Relaxed structures: amorphous SiO2/HfO2 with an oxide layer of 75% Ca and 25% Ge

Each slab has the added oxide between SiO2 below and HfO2 above. Learned potentials melted, quenched and relaxed it. DFT then relaxed only its middle, for up to 12 steps.

A slab (Ca6Ge2Hf24O106Si24), relaxed in r2SCAN:
162
Lattice="10.5 0 0 0 10.5 0 0 0 29" pbc="T T F"
O 4.413 2.258 5.374
O 3.94 5.146 5.424
O 2.058 3.404 5.563
O 4.41 7.723 5.679
O 2.868 0.084 5.835
O 1.858 6.798 5.834
O 5.436 10.142 5.766
Si 3.628 3.621 5.908
O 9.622 7.086 5.883
O 7.02 7.79 6.04
Si 4.308 0.776 6.123
O 0.536 1.276 6.072
Si 3.434 6.524 6.16
Si 5.616 8.594 6.33
O 0.703 9.109 6.253
O 10.113 3.799 6.404
Si 0.883 2.815 6.492
O 7.891 5.193 6.513
Si 0.564 7.515 6.51
Si 8.194 6.815 6.634
Si 1.424 10.497 6.572
O 8.135 2.381 7.225
Si 8.693 3.921 7.177
O 3.928 3.719 7.497
O 4.317 1.161 7.715
O 3.536 6.479 7.77
O 5.439 8.671 7.946
O 1.507 2.741 8.009
O 0.491 7.145 8.107
O 1.609 0.13 8.193
O 6.822 0.281 8.243
O 8.406 7.182 8.214
Si 7.302 1.797 8.509
Si 4.563 2.6 8.452
O 6.127 2.892 8.549
O 8.848 4.271 8.738
Si 1.221 1.483 8.996
Si 6.03 9.64 9.097
Si 9.74 7.282 9.153
O 10.182 1.43 9.331
Si 3.347 7.053 9.272
O 2.838 8.567 9.572
O 4.02 2.815 9.946
O 4.842 6.891 9.859
O 4.753 10.311 9.877
O 7.89 1.934 10.017
O 9.901 8.616 10.016
O 7.085 5.583 10.198
O 2.548 5.932 10.231
O 9.709 6.097 10.242
O 6.909 8.899 10.2
O 2.22 0.936 10.266
Si 8.605 4.893 10.258
Si 3.21 10.014 10.365
Si 9.304 1.466 10.714
Si 5.828 6.202 10.883
O 8.856 0.022 11.29
Si 4.258 3.19 11.454
O 4.823 4.911 11.55
O 8.649 4.1 11.605
Si 9.642 9.119 11.564
Si 2.984 5.398 11.677
O 10.287 2.055 11.813
Si 6.91 8.735 11.816
O 3.208 9.826 11.941
O 2.825 3.782 12.016
O 5.978 7.356 12.038
O 8.38 8.292 12.266
O 4.981 2.116 12.369
O 0.415 9.199 12.464
O 6.154 9.983 12.568
Ca 1.386 0.649 12.739
O 2.893 6.32 12.93
Si 5.882 0.962 13.291
Ca 3.941 8.324 13.343
Ca 9.234 3.081 13.526
O 7.166 1.772 13.774
Ca 4.625 4.875 14.354
O 0.149 1.639 14.533
O 4.946 0.607 14.581
O 5.538 6.801 14.598
O 2.165 10.357 15.066
Ca 0.97 6.157 15.189
O 2.719 4.866 15.422
O 9.886 4.514 15.496
O 3.601 8.383 15.627
Ge 0.661 0.506 15.683
Ca 6.736 1.857 16.006
Ge 5.147 7.626 16.038
O 10.111 9.628 16.037
O 5.305 3.813 16.212
Hf 3.893 10.417 16.2
O 6.017 9.148 16.321
O 3.007 1.732 16.585
Hf 3.011 3.62 16.887
O 0.506 1.038 17.438
O 7.832 3.283 17.376
Hf 9.665 4.565 17.405
O 0.421 6.224 17.389
O 5.108 6.522 17.443
O 5.217 0.958 17.53
O 7.942 0.636 17.73
O 7.92 5.747 17.741
O 1.272 3.646 17.929
Hf 6.181 4.547 17.895
Hf 9.722 9.902 17.951
O 8.211 8.603 18.177
O 4.227 9.095 18.244
Hf 6.372 9.795 18.245
O 4.129 3.796 18.551
O 0.654 8.831 18.807
Hf 0.863 2.07 19.154
Hf 8.029 2.111 19.179
O 9.66 3.285 19.197
Hf 0.904 6.987 19.162
Hf 4.6 1.969 19.26
Hf 7.83 7.02 19.298
Hf 4.522 7.399 19.254
O 6.338 3.189 19.41
O 2.765 6.399 19.64
O 9.744 0.737 19.699
O 2.715 1.26 19.655
O 6.113 5.894 19.698
O 6.258 8.386 19.669
O 6.251 0.697 19.801
O 9.664 6.175 19.78
O 0.967 1.998 21.392
O 4.469 1.995 21.39
O 7.969 1.995 21.39
O 0.968 7.248 21.399
O 4.467 7.246 21.394
O 7.973 7.245 21.397
O 0.97 4.722 21.592
O 4.469 4.721 21.59
O 7.972 4.72 21.59
O 0.971 9.97 21.589
O 4.471 9.97 21.587
O 7.974 9.969 21.589
Hf 2.721 0.585 21.875
Hf 6.223 0.583 21.874
Hf 9.722 0.585 21.876
Hf 2.72 5.836 21.882
Hf 6.221 5.834 21.881
Hf 9.72 5.836 21.884
Hf 0.969 3.248 22.978
Hf 4.47 3.246 22.976
Hf 7.97 3.246 22.976
Hf 0.97 8.501 22.982
Hf 4.471 8.499 22.978
Hf 7.972 8.498 22.98
O 2.722 1.954 23.345
O 6.22 1.954 23.343
O 9.717 1.953 23.349
O 6.218 7.206 23.349
O 2.719 4.394 23.405
O 6.22 4.394 23.403
O 9.72 4.393 23.406
O 2.726 7.205 23.354
O 9.718 7.203 23.358
O 2.72 9.647 23.402
O 6.222 9.646 23.401
O 9.723 9.645 23.405

A slab (Ca6Ge2Hf24O106Si24), relaxed in r2SCAN:
162
Lattice="10.5 0 0 0 10.5 0 0 0 29" pbc="T T F"
O 0.461 9.756 5.285
O 0.655 1.933 5.39
O 9.621 7.134 5.48
O 3.019 0.403 5.717
O 9.746 4.379 5.784
Si 1.363 0.512 5.894
Si 9.87 8.713 5.978
O 8.379 9.39 5.968
Si 10.28 2.947 6.375
Si 9.252 5.818 6.428
O 5.738 10.232 6.397
O 7.651 5.815 6.833
O 3.642 8.702 6.835
Si 4.124 10.233 6.775
O 8.962 2.128 6.913
O 4.944 6.432 6.911
Si 7.14 9.61 7.025
O 2.16 6.698 7.374
O 0.056 8.493 7.431
O 1.25 0.537 7.51
Si 3.674 7.267 7.546
Si 6.43 6.566 7.626
O 0.745 3.134 7.69
O 6.796 8.162 7.689
O 10.139 5.967 7.784
Si 0.728 7.141 8.027
O 7.773 0.113 8.139
O 4.055 0.388 8.268
Si 8.644 1.46 8.365
Si 0.999 1.764 8.547
O 6.143 5.999 9.147
O 3.961 7.389 9.141
O 10.042 1.437 9.241
O 7.607 2.365 9.223
O 2.252 1.787 9.61
O 0.642 7.418 9.63
Si 3.754 1.045 9.712
O 5.006 2.061 9.898
Si 5.211 6.971 10.073
O 8.748 8.731 10.191
Si 6.564 1.852 10.348
O 6.107 8.23 10.559
O 6.9 0.276 10.692
Si 10.343 8.43 10.676
O 0.623 9.793 10.797
Si 7.374 9.212 10.905
O 3.799 0.092 11.031
O 4.498 6.128 11.231
O 6.746 2.84 11.613
Ca 0.466 0.891 12.096
O 10.236 7.685 12.125
O 7.632 9.076 12.507
Si 4.266 0.03 12.625
Si 4.487 5.755 12.784
Si 5.824 2.902 12.95
O 5.031 1.461 12.959
O 4.759 4.152 12.953
O 5.173 9.365 13.22
O 2.863 0.065 13.439
O 9.03 0.975 13.363
O 5.695 6.599 13.448
O 3.084 5.956 13.537
O 8.241 6.638 13.5
Si 9.785 7.268 13.626
Ge 6.865 7.902 13.563
O 0.5 6.253 14.111
O 0.609 10.332 14.22
Ca 6.967 0.435 14.313
O 6.679 3.019 14.269
Si 2.007 6.583 14.623
O 2.33 8.202 14.571
Si 9.822 0.721 14.728
Si 2.07 9.815 14.666
O 9.606 8.357 14.778
Ca 7.355 5.106 15.071
O 10.468 2.15 15.18
O 6.848 8.619 15.164
O 2.677 2.584 15.627
Ca 4.191 4.119 15.674
O 8.937 0.068 15.899
O 2.4 5.974 16.051
O 5.471 6.021 16.051
Ca 4.709 8.082 16.137
O 2.43 10.212 16.166
Ge 1.163 2.643 16.335
O 6.468 1.228 16.37
O 8.554 3.5 16.429
O 8.839 6.409 16.362
Hf 8.542 8.409 16.53
Si 7.174 2.65 16.77
O 6.088 3.806 16.892
O 0.797 4.036 17.36
Hf 9.447 5.049 17.645
O 6.898 7.5 17.746
O 0.944 1.55 17.804
O 3.916 4.418 17.945
O 4.412 9.653 17.916
Hf 5.749 5.653 18.026
O 10.033 8.882 17.959
Hf 2.687 0.357 18.076
Ca 9.369 0.575 18.102
O 4.189 1.683 18.141
O 3.97 7.009 18.076
Hf 2.364 5.652 18.227
O 7.567 2.1 18.306
O 0.452 6.377 18.268
O 7.603 9.791 18.261
Hf 5.947 0.494 18.495
O 7.661 5.138 18.579
O 2.17 9.343 19.28
O 9.57 4.076 19.528
Hf 0.479 7.964 19.479
Hf 0.637 2.813 19.648
Hf 4.028 3.098 19.592
Hf 7.307 8.214 19.588
Hf 4.046 8.32 19.603
O 2.191 4.168 19.709
Hf 7.534 3.454 19.787
O 5.684 4.262 19.772
O 2.369 1.574 20.024
O 2.325 6.908 20.015
O 5.734 6.941 20.025
O 5.744 9.518 19.984
O 9.536 1.553 20.118
O 5.835 1.742 20.116
O 9.17 7.32 20.094
O 0.555 2.849 21.732
O 4.053 2.85 21.729
O 7.554 2.851 21.73
O 0.558 8.101 21.726
O 4.056 8.1 21.727
O 7.558 8.101 21.727
O 0.555 0.322 21.926
O 4.055 0.323 21.922
O 7.557 0.325 21.924
O 0.552 5.573 21.926
O 4.056 5.573 21.925
O 7.553 5.573 21.924
Hf 2.304 1.437 22.214
Hf 5.806 1.438 22.212
Hf 9.307 1.438 22.215
Hf 2.304 6.687 22.21
Hf 5.805 6.689 22.211
Hf 9.303 6.687 22.212
Hf 0.554 4.101 23.316
Hf 4.054 4.101 23.314
Hf 7.552 4.101 23.314
Hf 0.555 9.348 23.313
Hf 4.055 9.351 23.312
Hf 7.556 9.352 23.312
O 2.305 2.805 23.687
O 5.804 2.804 23.684
O 9.306 2.806 23.687
O 2.304 5.247 23.737
O 5.804 5.247 23.739
O 9.301 5.247 23.74
O 2.304 8.055 23.681
O 5.807 8.057 23.682
O 9.305 8.056 23.683
O 2.305 10.496 23.739
O 5.804 10.497 23.736
O 9.304 10.498 23.741

A slab (Ca6Ge2Hf24O106Si24), relaxed in r2SCAN:
162
Lattice="10.5 0 0 0 10.5 0 0 0 29" pbc="T T F"
O 3.448 8.718 5.296
O 6.03 9.548 5.425
O 0.634 7.739 5.45
O 8.596 8.468 5.784
O 4.009 0.845 5.892
Si 2.166 7.961 6.021
Si 4.506 9.771 6.007
O 7.993 0.663 6.057
O 9.42 3.087 6.175
O 2.666 6.396 6.248
Si 7.485 9.611 6.198
O 9.349 5.873 6.267
Si 9.773 7.464 6.34
O 10.472 0.589 6.441
O 3.148 3.468 6.359
Si 9.185 1.55 6.735
Si 3.411 1.947 6.954
Si 9.834 4.478 6.981
Si 2.521 4.906 6.956
O 0.948 4.583 7.13
O 1.863 9.152 7.136
Si 1.078 0.036 7.497
O 2.069 1.305 7.613
O 4.611 9.432 7.605
O 7.209 9.273 7.761
O 10.144 7.732 7.917
O 8.902 1.745 8.335
O 4.399 2.02 8.252
O 3.348 5.159 8.313
O 9.188 4.302 8.469
Si 5.838 8.989 8.559
O 0.243 10.16 8.837
O 5.655 7.423 8.948
Si 0.162 8.578 9.178
O 7.681 6.011 9.447
O 1.597 8.047 9.818
Si 4.131 1.811 9.886
Si 8.883 2.087 9.882
Si 3.665 4.798 9.854
O 5.903 9.821 9.923
Si 8.823 4.965 9.974
Si 6.232 6.406 10.03
O 5.213 5.15 10.133
O 10.388 5.388 10.299
O 3.499 3.242 10.357
O 8.15 3.471 10.404
O 3.084 0.672 10.454
O 10.389 2.219 10.473
O 8.014 0.918 10.582
O 2.577 5.569 10.741
O 9.94 8.489 10.662
O 5.511 1.655 10.795
Si 6.548 0.369 10.956
Si 0.934 8.182 11.328
Si 1.092 5.427 11.364
O 6.355 7.024 11.53
O 8.486 5.508 11.775
Si 2.51 0.316 11.981
Si 0.251 2.571 12.026
O 1.618 9.413 12.138
O 1.097 4.008 12.168
O 0.979 6.83 12.219
O 1.438 1.504 12.397
O 6.73 10.175 12.399
Si 7.592 6.637 12.539
Ca 7.387 3.631 12.551
O 9.442 2.681 12.906
O 8.329 8.007 12.955
O 3.648 0.341 13.074
Ca 3.163 3.044 13.169
O 4.501 4.856 13.27
Si 7.798 9.491 13.493
O 9.079 10.372 13.845
O 6.998 5.851 13.93
O 6.977 2.595 14.415
Ge 5.225 5.629 14.595
O 6.886 9.124 14.743
Ca 4.766 9.575 14.707
Ca 0.38 9.504 14.939
Ca 9.032 1.915 14.967
O 2.563 2.581 15.151
O 5.01 7.123 15.454
Ge 5.922 2.545 15.747
O 0.434 0.972 15.826
O 0.078 3.603 15.802
O 5.174 4.19 15.791
Ca 7.713 7.289 15.814
O 9.922 7.724 15.789
O 5.159 0.989 15.861
Si 1.221 2.445 15.943
O 3.789 9.329 17.347
O 6.6 2.72 17.38
O 8.981 5.809 17.46
O 1.045 9.333 17.523
O 9.011 9.529 17.544
O 9.188 2.279 17.588
O 1.358 2.438 17.604
O 1.015 5.897 17.625
O 3.789 5.859 17.639
O 6.357 5.983 17.583
O 6.283 9.261 17.599
Hf 10.26 7.591 17.715
O 4.115 2.412 17.83
Hf 10.252 4.223 17.805
Hf 4.941 0.458 17.882
Hf 4.955 7.585 17.862
Hf 10.256 0.55 17.972
Hf 4.979 4.27 18.032
Hf 7.753 2.38 19.113
Hf 2.353 5.902 19.131
Hf 7.681 5.886 19.116
Hf 2.353 9.318 19.073
Hf 7.654 9.381 19.097
Hf 2.572 2.4 19.211
O 8.767 7.634 19.199
O 3.51 0.515 19.329
O 8.804 4.122 19.323
O 3.538 7.672 19.325
O 6.265 0.701 19.438
O 8.792 0.632 19.462
O 1.004 4.111 19.526
O 3.538 4.192 19.491
O 1.018 0.626 19.554
O 6.278 4.144 19.573
O 6.225 7.609 19.573
O 1.016 7.653 19.565
O 2.145 2.395 21.237
O 7.395 2.385 21.238
O 2.148 5.883 21.232
O 7.397 5.887 21.235
O 2.147 9.386 21.236
O 7.398 9.381 21.237
O 4.87 2.385 21.43
O 10.118 2.39 21.428
O 4.872 5.884 21.428
O 10.121 5.887 21.424
O 4.872 9.384 21.428
O 10.123 9.39 21.43
Hf 0.736 0.64 21.72
Hf 5.986 0.634 21.721
Hf 0.738 4.138 21.718
Hf 5.987 4.136 21.72
Hf 0.739 7.636 21.715
Hf 5.99 7.634 21.721
Hf 3.402 2.386 22.819
Hf 8.652 2.387 22.821
Hf 3.403 5.884 22.816
Hf 8.655 5.885 22.818
Hf 3.403 9.383 22.818
Hf 8.653 9.385 22.819
O 2.109 0.642 23.19
O 4.549 0.633 23.243
O 7.359 0.635 23.191
O 9.8 0.638 23.246
O 2.11 4.142 23.193
O 4.552 4.135 23.244
O 7.361 4.139 23.191
O 9.802 4.137 23.244
O 2.111 7.635 23.187
O 4.552 7.634 23.244
O 7.362 7.636 23.194
O 9.803 7.635 23.24

A slab (Ca6Ge2Hf24O106Si24), relaxed in r2SCAN:
162
Lattice="10.5 0 0 0 10.5 0 0 0 29" pbc="T T F"
O 0.962 0.732 5.519
O 6.463 9.793 5.466
O 8.982 10.395 5.527
O 3.79 0.089 5.748
O 8.366 7.775 5.704
O 9.45 2.54 5.768
O 7.145 3.904 5.847
Si 7.912 9.303 6.045
Si 9.97 1.032 6.127
O 9.337 5.275 6.077
O 4.889 5.607 6.15
O 4.597 8.189 6.194
Si 5.062 9.721 6.304
Si 2.286 0.317 6.384
O 4.737 3.018 6.39
Si 8.681 3.822 6.415
Si 5.747 4.28 6.582
Si 9.066 6.73 6.759
Si 4.341 6.861 7.055
O 0.046 7.358 7.089
O 1.889 9.407 7.095
O 2.49 1.681 7.257
O 2.732 6.909 7.4
Si 3.699 2.698 7.58
O 9.979 0.842 7.743
Si 1.471 7.931 7.653
O 7.829 9.237 7.679
O 5.452 10.163 7.843
O 8.748 3.639 8.035
O 8.011 6.479 8.018
O 3.157 4.156 8.12
O 6.177 4.528 8.133
O 5.326 6.929 8.365
Si 6.609 5.971 8.739
Si 6.807 9.943 8.733
O 4.516 2.015 8.799
O 0.675 4.201 8.759
O 7.733 0.741 9.178
Si 9.349 0.972 9.226
O 1.216 8.24 9.219
Si 9.669 3.907 9.345
Si 2.172 3.973 9.461
O 2.59 10.484 9.504
Si 3.507 1.278 9.887
O 2.362 2.433 10.045
O 6.573 9.038 10.008
Si 1.266 9.659 9.987
O 10.337 10.44 9.998
O 9.584 2.402 10.056
O 6.735 5.835 10.333
O 9.194 5.085 10.37
O 2.522 4.822 10.778
O 4.463 0.723 11.116
Si 8.08 5.984 11.246
O 8.242 7.633 11.415
Si 7.323 9.011 11.471
O 1.471 9.298 11.521
O 8.153 10.276 11.869
O 5.835 9.025 12.357
Si 4.81 10.325 12.426
Si 2.398 4.658 12.455
Ca 9.185 1.512 12.656
O 1.948 3.064 12.839
O 7.986 5.5 12.754
O 1.208 5.581 12.918
Si 1.753 9.728 13.013
O 7.247 2.615 13.156
O 3.85 4.814 13.198
O 3.395 9.905 13.16
O 1.096 0.694 13.367
O 5.428 0.742 13.613
Ca 6.167 4.495 13.644
Ca 10.044 6.717 13.748
O 1.164 8.498 13.854
Si 1.485 2.167 14.093
Si 6.699 1.595 14.246
O 8.288 8.286 14.527
O 8.036 0.715 14.614
Ca 5.95 7.738 14.691
O 0.157 2.633 14.895
O 3.686 7.672 14.986
Ca 3.916 0.169 15.42
O 2.509 2.054 15.366
Ca 3.508 5.32 15.397
Ge 2.04 7.969 15.403
O 5.967 2.344 15.486
Ge 8.048 9.664 15.512
O 5.898 5.749 15.623
O 1.06 6.476 15.554
O 1.834 9.704 15.948
O 6.263 9.715 15.881
Hf 0.926 2.723 16.858
O 9 9.938 16.949
O 2.11 4.444 17.095
O 10.094 4.233 17.383
O 4.631 4.269 17.383
O 2.091 7.688 17.392
O 7.221 7.738 17.415
O 4.552 0.667 17.47
Hf 5.803 2.51 17.511
O 10.065 7.658 17.495
O 4.801 7.764 17.603
Hf 0.642 9.437 17.587
O 0.227 0.992 17.657
Hf 0.808 5.998 17.65
Hf 6.06 5.964 17.682
O 7.175 3.931 17.812
Hf 6.082 9.469 17.949
O 7.104 1.088 18.062
O 2.255 2.422 18.595
Hf 8.88 0.627 18.869
Hf 3.325 4.246 18.903
Hf 8.616 7.727 18.925
O 2.205 9.654 18.926
Hf 8.778 4.317 18.963
Hf 3.38 7.741 18.977
Hf 3.347 0.79 19.064
O 7.53 5.993 19.144
O 2.203 5.96 19.175
O 7.53 9.442 19.314
O 4.737 2.514 19.408
O 4.727 5.929 19.394
O 10.031 5.95 19.401
O 10.047 9.462 19.424
O 9.521 2.482 19.461
O 4.692 9.506 19.492
O 3.542 0.728 21.101
O 8.795 0.734 21.086
O 3.543 4.217 21.107
O 8.796 4.229 21.087
O 3.545 7.716 21.1
O 8.798 7.727 21.084
O 0.82 0.73 21.296
O 6.066 0.73 21.284
O 0.821 4.228 21.299
O 6.068 4.228 21.29
O 0.824 7.73 21.291
O 6.069 7.726 21.28
Hf 4.948 2.478 21.586
Hf 10.205 2.48 21.578
Hf 4.951 5.976 21.585
Hf 10.206 5.98 21.574
Hf 4.952 9.476 21.577
Hf 10.207 9.479 21.575
Hf 2.288 0.726 22.687
Hf 7.536 0.73 22.669
Hf 2.286 4.225 22.691
Hf 7.54 4.23 22.671
Hf 2.288 7.725 22.685
Hf 7.539 7.729 22.666
O 8.827 2.483 23.043
O 8.828 5.983 23.038
O 3.579 9.471 23.048
O 8.827 9.48 23.036
O 1.136 2.477 23.115
O 3.579 2.47 23.064
O 6.388 2.479 23.105
O 1.135 5.98 23.111
O 3.578 5.974 23.059
O 6.388 5.983 23.105
O 1.137 9.477 23.113
O 6.388 9.479 23.099

A slab (Ca6Ge2Hf24O106Si24), relaxed in r2SCAN:
162
Lattice="10.5 0 0 0 10.5 0 0 0 29" pbc="T T F"
O 3.967 4.629 5.269
O 3.258 1.998 5.504
O 1.226 3.705 5.56
O 4.621 7.228 5.602
Si 2.859 3.557 5.864
O 6.643 5.344 5.932
Si 5.016 5.669 6.016
O 9.648 1.973 6.332
O 9.304 4.615 6.312
O 6.356 9.007 6.266
O 3.869 9.921 6.321
O 8.404 7.239 6.37
Si 10.417 3.417 6.543
Si 4.815 8.59 6.536
O 8.76 9.915 6.493
Si 8.084 5.656 6.697
Si 3.644 0.997 6.751
Si 7.81 8.662 6.898
Si 8.967 0.831 7.281
O 5.014 1.647 7.339
O 2.965 3.715 7.475
O 4.716 5.544 7.594
O 7.546 1.38 7.839
O 2.458 1.23 7.893
O 0.539 3.223 8.061
O 4.599 8.04 8.065
O 2.336 6.853 8.249
O 8.011 5.58 8.325
Si 2.073 2.758 8.428
Si 6.07 1.26 8.486
Si 3.93 6.607 8.491
O 7.625 8.585 8.531
O 9.85 0.458 8.575
O 5.637 10.237 8.855
O 10.43 6.488 9.049
O 0.984 8.976 9.141
Si 1.218 7.405 9.288
Si 9.089 5.71 9.581
Si 6.616 9.214 9.591
O 5.955 2.194 9.771
Si 0.233 10.251 9.765
O 2.414 2.966 9.98
O 9.636 4.29 10.099
O 4.027 6.209 10.059
O 1.432 0.65 10.364
O 5.835 8.076 10.4
O 7.355 10.083 10.729
O 1.7 7.241 10.831
O 8.374 2.192 10.89
O 8.435 6.346 10.96
Si 6.787 2.578 11.111
O 9.903 9.744 11.066
Si 1.823 2 11.154
Si 9.522 3.242 11.31
Si 3.025 6.496 11.343
O 6.543 4.059 11.523
O 0.422 2.57 11.695
Si 5.497 8.034 11.951
Si 6.971 0.023 12.235
O 2.821 5.226 12.206
O 3.954 7.644 12.222
O 6.322 1.49 12.293
O 2.892 1.813 12.336
Si 8.095 6.688 12.508
Ca 4.905 4.777 12.645
O 6.465 6.907 12.618
Si 9.636 9.498 12.648
O 9.068 3.938 12.684
O 5.83 9.425 12.733
O 9.035 7.958 12.842
O 8.328 10.421 13.105
O 0.363 9.609 13.632
O 8.213 5.906 14.008
Ge 3.17 1.873 14.079
O 4.085 3.401 14.293
Ge 9.334 4.521 14.265
O 4.067 0.51 14.609
O 4.446 6.026 14.623
Ca 3.844 8.628 14.602
O 0.401 5.181 14.664
O 1.66 2.1 14.954
Ca 0.194 7.583 14.997
Si 4.037 4.667 15.395
O 9.232 3.411 15.593
Ca 0.585 0.122 15.714
Ca 6.402 6.522 15.824
O 2.017 8.609 15.81
Ca 5.931 0.498 15.964
Hf 0.943 3.704 16.086
O 5.519 8.739 16.058
O 9.468 9.067 16.099
O 2.683 4.593 16.233
O 5.321 4.434 16.341
O 0.181 2.171 17.441
O 4.648 1.852 17.471
O 0.127 4.785 17.552
O 7.466 2.14 17.693
O 7.506 4.743 17.676
O 3.957 7.212 17.742
O 7.365 7.389 17.729
O 7.242 9.947 17.713
O 0.341 7.421 17.763
Hf 2.182 8.456 17.783
Hf 9.023 8.703 17.942
Hf 5.876 3.408 17.979
Hf 9.088 3.529 18.043
O 1.035 10.1 18.024
Hf 5.551 8.711 18.149
O 3.719 9.792 18.178
Hf 4.088 0.983 19.22
Hf 0.407 1.062 19.184
Hf 0.427 6.006 19.245
Hf 7.446 0.78 19.273
O 5.496 4.926 19.255
O 2.171 4.969 19.29
Hf 7.434 6.08 19.303
O 9.229 10.248 19.276
Hf 3.785 6.037 19.365
O 9.163 4.895 19.582
O 5.705 10.22 19.603
O 2.241 1.797 19.674
O 9.183 2.249 19.695
O 9.093 7.43 19.715
O 2.166 7.522 19.727
O 5.739 2.265 19.761
O 5.722 7.432 19.766
O 0.435 1.039 21.396
O 3.94 1.04 21.401
O 7.436 1.042 21.399
O 0.438 6.289 21.396
O 3.939 6.29 21.399
O 7.433 6.29 21.401
O 0.439 3.565 21.591
O 3.941 3.567 21.592
O 7.434 3.567 21.593
O 0.437 8.816 21.591
O 3.94 8.816 21.592
O 7.435 8.818 21.591
Hf 5.687 2.449 21.883
Hf 2.19 2.451 21.879
Hf 9.186 2.451 21.881
Hf 2.188 7.702 21.878
Hf 5.688 7.699 21.882
Hf 9.187 7.702 21.881
Hf 0.439 5.036 22.98
Hf 3.939 5.036 22.983
Hf 7.436 5.035 22.985
Hf 0.438 10.289 22.981
Hf 3.94 10.286 22.983
Hf 7.438 10.287 22.983
O 2.185 6.33 23.35
O 2.184 1.082 23.353
O 5.691 1.08 23.359
O 9.19 1.081 23.356
O 2.191 3.888 23.407
O 5.686 3.886 23.414
O 9.187 3.887 23.407
O 5.688 6.329 23.357
O 9.189 6.328 23.351
O 2.19 9.141 23.404
O 5.689 9.137 23.41
O 9.187 9.138 23.407

A slab (Ca6Ge2Hf24O106Si24), relaxed in r2SCAN:
162
Lattice="10.5 0 0 0 10.5 0 0 0 29" pbc="T T F"
O 2.502 4.258 5.236
O 5.231 5.897 5.458
O 10.445 3.09 5.655
Si 3.899 4.96 5.886
O 7.493 2.953 6.08
O 7.966 6.501 6.115
Si 1.437 3.488 6.249
O 4.702 3.563 6.213
Si 9.06 3.06 6.595
Si 6.396 6.218 6.602
O 0.376 6.528 6.628
O 2.119 2.193 6.913
O 3.147 6.063 6.859
Si 6.14 3.351 6.963
Si 9.309 6.097 6.998
O 9.16 4.525 7.239
O 6.425 4.864 7.54
Si 1.668 5.991 7.549
O 5.918 7.503 7.458
O 9.197 1.808 7.628
O 1.319 4.409 7.609
O 5.834 2.175 8.032
O 5.696 10.062 8.197
O 3.481 0.656 8.278
O 9.209 6.753 8.446
Si 2.323 1.757 8.466
Si 6.169 8.598 8.618
Si 5.029 0.92 8.697
O 7.749 8.847 8.809
O 0.892 1.212 8.988
O 1.892 6.64 9.028
Si 9.854 1.72 9.111
Si 8.773 7.826 9.539
O 2.604 2.89 9.573
O 5.293 7.96 9.79
O 10.31 3.127 9.92
O 8.917 0.796 10.014
O 9.949 8.834 10.005
O 5.271 1.082 10.287
Si 1.346 3.316 10.568
Si 1.929 6.422 10.651
O 1.759 4.831 10.921
O 8.018 7.254 10.896
Si 9.465 10.073 10.919
O 3.272 7.176 11.196
Si 4.884 7.268 11.176
O 5.392 5.774 11.465
O 0.691 7.025 11.523
O 5.57 3.29 11.696
O 0.153 0.065 11.844
Si 5.502 1.674 11.772
O 1.452 2.387 11.896
O 8.223 9.607 11.886
Si 7.43 8.189 12.114
O 5.807 8.203 12.188
Si 5.614 4.627 12.581
O 4.297 1.125 12.742
O 6.728 1.167 12.698
Si 0.74 1.246 12.795
Si 0.547 6.557 13.087
O 9.854 5.39 13.158
O 7.068 4.93 13.277
O 7.88 7.792 13.618
O 1.761 0.399 13.733
O 10.09 1.838 13.722
O 4.519 4.585 13.77
O 1.88 6.159 13.773
O 10.462 7.858 13.979
Ca 8.339 0.384 14.057
Ge 5.314 0.662 14.138
Ge 8.495 5.148 14.197
O 6.315 9.889 14.718
Si 9.066 7.899 14.768
O 5.823 2.111 15.091
Si 2.295 0.204 15.225
O 3.889 0.459 15.25
Si 4.315 5.249 15.267
O 4.501 6.836 15.267
O 8.612 3.896 15.402
O 8.681 6.45 15.459
Ca 0.087 2.752 15.71
Ca 2.215 7.171 15.686
O 8.84 9.116 15.756
O 2.866 4.784 15.922
Ca 6.254 8.012 15.937
O 1.995 9.372 16.064
O 8.755 1.35 16.249
Ca 3.749 2.623 16.229
O 5.464 4.505 16.235
O 1.714 1.332 16.281
Hf 7.187 2.715 16.329
O 0.678 6.65 17.64
Ca 9.027 5.44 17.671
Hf 8.792 10.363 17.732
O 6.755 1.36 17.827
O 0.378 3.831 17.841
O 6.902 6.592 17.779
O 7.061 9.257 17.934
O 3.802 1.098 18.006
O 7.242 3.883 17.993
O 3.73 6.332 18.017
O 3.863 9.083 18.048
O 0.123 9.553 18.039
Hf 2.102 10.267 18.058
O 3.712 3.785 18.205
Hf 2.016 5.198 18.318
Hf 5.482 5.207 18.337
Hf 5.403 10.449 18.545
O 9.081 1.432 19.034
O 1.704 1.4 19.308
Hf 0.198 7.867 19.414
Hf 0.116 2.72 19.529
O 9.037 6.735 19.456
Hf 7.266 7.767 19.494
Hf 3.59 2.422 19.598
Hf 7.218 2.576 19.575
Hf 3.723 7.696 19.573
O 1.925 6.607 19.821
O 5.481 6.613 19.858
O 2.007 9.17 19.859
O 8.865 9.199 19.905
O 5.428 1.358 19.974
O 8.919 3.794 20.044
O 1.91 3.896 20.009
O 5.568 3.9 19.971
O 5.481 9.126 20.048
O 0.199 2.745 21.65
O 7.199 2.748 21.649
O 3.697 2.745 21.65
O 0.2 7.996 21.652
O 3.698 7.996 21.653
O 7.202 7.997 21.652
O 0.203 0.021 21.846
O 3.702 0.021 21.846
O 7.203 0.023 21.843
O 0.205 5.273 21.846
O 3.704 5.272 21.846
O 7.204 5.274 21.844
Hf 1.953 4.157 22.136
Hf 5.454 4.159 22.133
Hf 8.954 4.159 22.134
Hf 1.952 9.408 22.137
Hf 5.453 9.409 22.135
Hf 8.953 9.409 22.136
Hf 0.203 1.494 23.234
Hf 3.704 1.494 23.234
Hf 7.204 1.495 23.232
Hf 0.205 6.744 23.236
Hf 3.705 6.742 23.236
Hf 7.205 6.743 23.235
O 1.949 2.787 23.609
O 5.45 2.788 23.605
O 8.95 2.788 23.605
O 1.95 8.037 23.611
O 5.451 8.038 23.608
O 8.953 8.038 23.609
O 1.954 0.346 23.66
O 5.455 0.347 23.659
O 8.953 0.347 23.659
O 1.956 5.595 23.661
O 5.456 5.597 23.66
O 8.954 5.597 23.659
